Relaxed structures: Pnma SrCaGe(001) on R-3c Al2O3(11-23)

2 cells of SrCaGe(001) on 2 of Al2O3(11-23), with [010] along [01-1-1]; the film is strained by +4.6% and −2.7% in the plane and −0.8% along its normal. The learned potential PET-MAD placed the film on the substrate, for up to three pairs of terminations. DFT then relaxed up to 6 Å on each side of the interface, with the rest of the substrate held and the rest of the film rigid, and the same atoms of each slab alone.

The interface (64 Al, 20 Ca, 20 Ge, 96 O and 20 Sr atoms), relaxed in r2SCAN+rVV10:
220
Lattice="5.1145 0 0 -0.7048 15.8492 0 0 0 51.84" pbc="T T F"
Al 4.416 0.338 6.79
O 2.74 0.616 6.799
Al 1.506 8.262 6.79
O -0.17 8.541 6.799
O 3.431 3.357 6.959
O 4.097 5.739 6.984
O 0.522 11.281 6.959
O 1.187 13.664 6.984
O 1.076 3.881 7.07
Al 2.481 4.957 7.144
O 3.28 11.805 7.07
Al -0.429 12.882 7.144
O 1.599 6.601 7.216
O 3.804 14.526 7.216
O 0.41 1.463 7.297
Al 2.046 2.3 7.284
O 2.614 9.388 7.297
Al 4.251 10.224 7.284
Al 4.71 4.222 7.975
Al 4.776 6.993 7.997
Al 1.8 12.147 7.975
Al 1.866 14.917 7.997
O 2.776 4.918 8.968
O -0.134 12.842 8.968
O 2.009 2.165 9.126
O 3.492 7.645 9.105
O 4.213 10.089 9.126
O 0.582 15.57 9.105
O 3.901 0.231 9.23
Al 0.255 1.388 9.157
O 0.991 8.155 9.23
Al 2.459 9.313 9.157
O 0.283 5.72 9.272
O 2.488 13.644 9.272
O 4.568 3.009 9.444
Al 2.025 6.515 9.35
O 1.658 10.933 9.444
Al 4.23 14.44 9.35
Al 2.791 3.528 10.113
Al -0.119 11.452 10.113
Al 2.469 0.737 10.341
Al 4.674 8.662 10.341
O 0.639 1.24 11.006
O 2.844 9.165 11.006
O 1.324 4.016 11.164
Al 0.209 5.634 11.165
O 1.999 6.443 11.164
O 3.529 11.941 11.164
Al 2.414 13.559 11.165
O 4.204 14.368 11.164
O 3.206 2.07 11.398
Al -0.119 2.879 11.397
O 3.881 4.497 11.398
O 0.296 9.994 11.398
Al 2.086 10.804 11.397
O 0.971 12.421 11.398
O 4.556 7.27 11.567
O 1.647 15.195 11.567
Al 2.766 7.768 12.205
Al -0.143 15.693 12.205
Al 2.439 5.013 12.438
Al -0.471 12.938 12.438
O 0.649 5.512 13.075
O 2.853 13.436 13.075
O 4.233 0.361 13.245
Al 3.119 1.978 13.245
O 4.909 2.788 13.245
O 1.324 8.285 13.245
Al 0.209 9.903 13.245
O 1.999 10.712 13.245
O 1.676 0.841 13.479
O 3.206 6.339 13.479
Al -0.119 7.148 13.478
O 3.881 8.766 13.479
O 0.296 14.263 13.479
Al 2.086 15.073 13.478
O 2.352 3.615 13.648
O 4.556 11.539 13.648
Al 0.561 4.113 14.286
Al 2.766 12.037 14.286
Al 0.234 1.358 14.518
Al 2.439 9.283 14.518
O 3.558 1.856 15.156
O 0.649 9.781 15.156
O 4.233 4.63 15.325
Al 3.119 6.247 15.326
O -0.206 7.057 15.325
O 1.324 12.554 15.325
Al 0.209 14.172 15.326
O 1.999 14.981 15.325
O 1.001 2.683 15.559
Al 2.791 3.493 15.559
O 1.676 5.11 15.559
O 3.206 10.608 15.559
Al -0.119 11.417 15.559
O 3.881 13.035 15.559
O 2.351 7.884 15.728
O -0.558 15.808 15.728
Al 3.471 0.457 16.366
Al 0.561 8.382 16.366
Al 0.234 5.627 16.599
Al 2.439 13.552 16.599
O 3.558 6.125 17.237
O 0.649 14.05 17.237
O 2.029 0.974 17.406
Al 0.914 2.592 17.407
O 2.704 3.401 17.406
O 4.234 8.899 17.406
Al 3.119 10.516 17.407
O -0.206 11.326 17.406
O 4.588 1.455 17.64
O 1.005 6.951 17.63
O 1.682 9.377 17.645
O 3.223 14.877 17.634
Al 2.798 7.772 17.669
Al -0.111 15.693 17.66
O 0.145 4.223 17.809
O 2.371 12.15 17.808
Al 3.443 4.734 18.453
Al 0.581 12.646 18.452
Al 3.126 1.952 18.675
Al 0.228 9.887 18.687
O 1.34 2.453 19.358
Al 0.918 6.851 19.447
O 3.592 10.386 19.373
O 1.996 5.262 19.499
O 2.682 7.682 19.54
O 4.263 13.191 19.488
Al 3.167 14.765 19.462
O -0.196 15.626 19.549
O 3.865 3.284 19.691
Al 0.554 4.094 19.686
O 4.573 5.74 19.711
O 1.034 11.198 19.702
Al 2.828 12.038 19.711
O 1.718 13.668 19.684
O 3.106 0.552 19.858
O 0.164 8.481 19.871
Al 1.219 1.16 20.703
Al 3.452 9.076 20.715
Al 3.166 6.274 20.798
Al 0.334 14.209 20.772
Al 3.779 3.253 21.529
O 0.344 3.982 21.469
Al 1.087 11.1 21.535
O 2.734 11.934 21.518
Al 3.484 0.448 21.641
O 1.391 6.745 21.583
O 3.622 14.628 21.558
Al 0.569 8.378 21.665
O 2.012 9.452 21.699
O 4.885 1.544 21.768
O 3.991 7.577 21.822
O 1.104 15.512 21.831
O 2.469 2.042 21.91
O 0.333 12.754 21.897
O 2.952 4.839 21.988
O -0.336 9.968 22.022
Al 1.185 5.107 22.463
Al 3.785 12.954 22.482
Ca 0.922 2.11 23.765
Sr 2.967 6.935 23.978
Sr 1.43 14.528 24.047
Ca 4.356 10.099 24.336
Ge 0.343 4.973 24.74
Ge 4.07 12.917 24.901
Ca 2.806 4.032 26.091
Ge 2.452 1.082 26.238
Ge 2.201 9.068 26.243
Ca 1.752 11.98 26.28
Sr 4.255 15.021 27.04
Sr -0.009 6.927 27.077
Sr 0.136 2.833 28.146
Sr 4.509 10.8 28.278
Ge 2.363 5.106 29.003
Ge 2.01 13.03 29.003
Ca 2.604 0.234 29.205
Ca 2.252 8.158 29.205
Ca -0.225 5.758 30.604
Ca -0.577 13.682 30.604
Ge 0.014 0.89 30.806
Ge -0.338 8.815 30.806
Sr 2.451 3.13 31.541
Sr 2.098 11.055 31.541
Sr 2.278 7.09 32.785
Sr 1.926 15.015 32.785
Ge -0.16 4.851 33.524
Ge -0.512 12.775 33.524
Ca -0.047 1.798 33.722
Ca -0.4 9.723 33.722
Ca 2.429 4.198 35.128
Ca 2.077 12.122 35.128
Ge 2.544 1.14 35.327
Ge 2.191 9.065 35.327
Sr -0.246 6.827 36.069
Sr -0.599 14.751 36.069
Sr -0.074 2.865 37.306
Sr -0.426 10.79 37.306
Ge 2.363 5.106 38.047
Ge 2.01 13.03 38.047
Ca 2.604 0.234 38.249
Ca 2.252 8.158 38.249
Ca -0.225 5.758 39.648
Ca -0.577 13.682 39.648
Ge 0.014 0.89 39.85
Ge -0.338 8.815 39.85
Sr 2.461 3.084 40.593
Sr 2.108 11.009 40.593
Sr 2.285 7.027 41.825
Sr 1.933 14.952 41.825
Ca -0.048 1.886 42.748
Ge -0.192 4.923 42.683
Ca -0.401 9.81 42.748
Ge -0.544 12.848 42.683
Ge 2.553 1.069 44.191
Ge 2.201 8.993 44.191
Ca 2.431 3.983 44.264
Ca 2.079 11.907 44.264
Sr -0.285 7.28 45.04
Sr -0.637 15.205 45.04

The strained slab of Pnma SrCaGe(001) alone (20 Ca, 20 Ge and 20 Sr atoms), relaxed in r2SCAN+rVV10:
60
Lattice="5.1145 0 0 -0.7048 15.8492 0 0 0 34.56" pbc="T T F"
Sr 2.394 6.857 6.677
Sr 2.042 14.782 6.677
Ca 0.018 2.217 7.452
Ge -0.105 5.152 7.515
Ca -0.334 10.141 7.452
Ge -0.457 13.076 7.515
Ge 2.637 1.28 9.021
Ca 2.499 4.312 8.952
Ge 2.285 9.204 9.021
Ca 2.147 12.237 8.952
Sr -0.185 7.1 9.887
Sr -0.538 15.025 9.887
Sr -0.01 3.111 11.119
Sr -0.363 11.036 11.119
Ge 2.435 5.31 11.855
Ge 2.083 13.235 11.855
Ca 2.677 0.438 12.057
Ca 2.324 8.363 12.057
Ca -0.152 5.962 13.456
Ca -0.505 13.887 13.456
Ge 0.086 1.095 13.658
Ge -0.266 9.019 13.658
Sr 2.523 3.334 14.393
Sr 2.171 11.259 14.393
Sr 2.351 7.295 15.637
Sr 1.998 15.219 15.637
Ge -0.088 5.055 16.375
Ge -0.44 12.98 16.375
Ca 0.025 2.003 16.574
Ca -0.327 9.927 16.574
Ca 2.502 4.402 17.98
Ca 2.149 12.327 17.98
Ge 2.616 1.345 18.179
Ge 2.264 9.269 18.179
Sr -0.174 7.031 18.921
Sr -0.526 14.956 18.921
Sr -0.002 3.069 20.158
Sr -0.354 10.994 20.158
Ge 2.435 5.31 20.898
Ge 2.083 13.235 20.898
Ca 2.677 0.438 21.101
Ca 2.324 8.363 21.101
Ca -0.152 5.962 22.5
Ca -0.505 13.887 22.5
Ge 0.086 1.095 22.702
Ge -0.266 9.019 22.702
Sr 2.533 3.288 23.444
Sr 2.18 11.213 23.444
Sr 2.357 7.232 24.677
Sr 2.005 15.156 24.677
Ge -0.119 5.128 25.535
Ge -0.472 13.052 25.535
Ca 0.024 2.09 25.6
Ca -0.328 10.015 25.6
Ge 2.626 1.273 27.043
Ge 2.273 9.198 27.043
Ca 2.503 4.187 27.116
Ca 2.151 12.112 27.116
Sr -0.212 7.485 27.892
Sr -0.565 15.409 27.892
